Relaxed surfaces of SnLiCuS3 (Cc)

Miller indices refer to the conventional cell with roughly a = 6.8 Å, b = 11.7 Å, c = 6.8 Å, beta = 109.4°. A slab's termination, or an adsorbate's site, needn't be the most stable one. Unless it was free, the lattice is the bulk crystal's, which may come from another functional.

A (110) slab (8 Cu, 8 Li, 24 S and 8 Sn atoms), relaxed in r2SCAN with the first 18 atoms held:
48
Lattice="6.7749 0 0 2.1134 13.233 0 0 0 25.5097" pbc="T T F"
Cu 3.604 0.46 10.952
Cu 4.661 7.076 10.952
S 2.521 6.305 11.191
S 3.578 12.921 11.191
Li 2.401 3.987 11.805
Li 3.458 10.603 11.805
S 6.91 3.293 12.214
S 7.967 9.91 12.214
Li 6.922 0.954 12.755
Li 7.979 7.571 12.755
S 4.667 0.118 12.969
S 5.724 6.734 12.969
Cu 5.816 4.581 13.755
Cu 6.873 11.198 13.755
S 3.621 3.804 13.985
S 4.678 10.42 13.985
Sn 3.698 1.42 14.717
Sn 4.754 8.037 14.717
S 2.373 5.169 7.315
S 3.287 11.796 7.309
Li 5.552 12.23 7.417
S 7.033 2.234 8.325
S 8.067 8.8 8.326
Cu 2.214 3.359 8.571
Cu 3.24 9.936 8.575
Sn 1.437 6.379 9.062
Sn 2.47 13.133 9.105
S 5.776 5.837 9.332
S 6.851 12.392 9.386
Sn 5.799 3.516 10.101
Sn 6.867 9.987 10.108
S 3.571 2.597 10.158
S 4.593 9.225 10.168
S 2.391 7.337 14.936
S 1.297 0.743 14.951
S 6.896 4.285 15.782
S 7.888 10.933 15.83
Sn 3.411 11.634 15.768
Sn 2.43 4.966 15.882
Cu 7.808 8.742 15.947
Cu 6.658 2.1 15.976
S 4.736 1.393 16.842
S 5.933 7.861 16.816
Li 5.581 5.494 17.332
Li 6.592 12.326 17.307
S 4.409 11.523 17.897
S 3.375 5.1 17.974
Li 4.576 9.243 18.081

A (010) slab (4 Cu, 4 Li, 12 S and 4 Sn atoms), relaxed in r2SCAN:
24
Lattice="6.7003 0 0 -2.1369 6.391 0 0 0 26.038" pbc="T T F"
S 2.944 2.161 6.837
Cu 3.613 0.429 7.83
Sn 2.228 3.058 8.881
S -0.137 2.373 9.016
S 2.389 5.448 9.154
Li 4.575 6.336 9.249
S 3.268 2.321 11.059
Sn 5.622 3.162 11.141
Li 1.207 6.208 11.127
S -1.085 5.539 11.213
S 0.067 2.185 12.991
Cu 2.176 3.083 12.983
S 2.349 5.38 13.047
Cu 4.458 6.279 13.055
S 3.334 2.344 14.825
Li 5.626 3.012 14.911
Sn 1.203 6.358 14.897
S -1.151 5.517 14.979
Li 2.294 3.14 16.789
S 0.108 2.252 16.884
S 2.144 5.568 17.022
Sn 4.51 6.254 17.157
Cu -0.806 3.624 18.208
S -1.475 5.356 19.201

A (110) slab (4 Cu, 4 Li, 12 S and 4 Sn atoms), relaxed in r2SCAN with the first 8 atoms held:
24
Lattice="6.7003 0 0 -1.0685 6.6901 0 0 0 24.9685" pbc="T T F"
Cu 5.678 3.487 10.952
S 0.077 1.495 11.191
Li 2.385 1.742 11.805
S 2.359 6.304 12.214
Li 4.667 6.685 12.755
S 5.848 4.59 12.969
Cu 1.259 5.021 13.755
S 2.373 2.976 13.985
S 1.248 1.328 7.234
Li 0.649 3.532 7.478
S 3.441 6.554 8.278
Cu 3.072 1.629 8.509
Sn 0.097 0.377 9.109
S 0.087 4.798 9.363
S 3.59 3.079 10.078
Sn 2.443 5.195 10.15
Sn 4.686 3.464 14.765
S 5.762 1.229 14.876
S 1.356 6.128 15.758
Sn 1.369 1.603 15.883
Cu 3.553 6.325 15.911
S 4.609 4.59 16.815
Li 0.267 4.644 17.358
S 1.29 2.606 17.923

A (001) slab (4 Cu, 4 Li, 12 S and 4 Sn atoms), relaxed in r2SCAN with the first 12 atoms held:
24
Lattice="6.7388 0 0 3.3694 5.8776 0 0 0 24.7024" pbc="T T F"
Li 6.789 0.995 10.345
Cu 3.518 2.943 10.317
Sn 6.934 4.794 10.444
S 2.429 1.037 11.128
S 9.205 4.807 11.125
S 5.645 2.937 11.208
Cu 5.825 2.935 13.495
Li 9.096 4.883 13.522
Sn 2.502 1.084 13.621
S 4.773 1.071 14.302
S 4.736 4.841 14.305
S 7.952 2.94 14.385
Sn 4.593 1.033 6.754
Li 4.489 4.869 7.592
S 6.804 1.018 7.909
Cu 7.969 2.877 7.854
S 6.858 4.835 8.002
S 3.43 2.847 8.058
Cu 8.032 2.931 16.705
Li 4.693 1.001 16.806
Sn 4.707 4.901 16.867
S 3.436 2.975 17.439
S 7.023 1.069 17.478
S 7.004 4.784 17.473

A (021) slab (6 Cu, 6 Li, 18 S and 6 Sn atoms), relaxed in r2SCAN with the first 12 atoms held:
36
Lattice="6.7388 0 0 -1.2447 8.656 0 0 0 26.662" pbc="T T F"
S 4.554 5.844 11.455
Li 1.113 2.706 11.589
S 3.492 2.103 12.09
Cu -1.096 7.733 12.304
S 1.031 7.075 12.904
Sn 4.627 4.045 13.183
S 0.159 3.536 13.635
Sn 3.564 0.24 13.749
S 4.591 8.406 14.221
Cu 1.211 5.395 14.455
S 3.338 4.745 15.064
Li 0.051 1.725 15.207
S 0.944 1.72 7.165
Li 5.29 1.116 7.597
S 5.601 6.803 7.797
Cu 2.08 3.142 8.431
S 4.324 3.086 8.653
Sn 1.352 0.027 8.797
S 2.428 8.24 9.145
Sn 5.654 4.975 9.364
S 1.181 4.49 9.959
Cu 4.645 1.376 10.214
S 0.056 0.723 10.758
Li 2.234 6.501 10.801
S 2.422 1.169 15.752
Li 4.535 6.694 15.909
S 0.149 6.052 16.37
Cu 3.478 3.1 16.69
S 5.609 2.516 17.202
Sn 1.171 8.001 17.474
S 3.478 7.519 17.943
Cu 6.09 0.621 18.195
Sn 0.068 4.383 18.42
S 2.372 3.615 18.578
Li 3.669 5.463 19.066
S 1.143 0.025 19.316
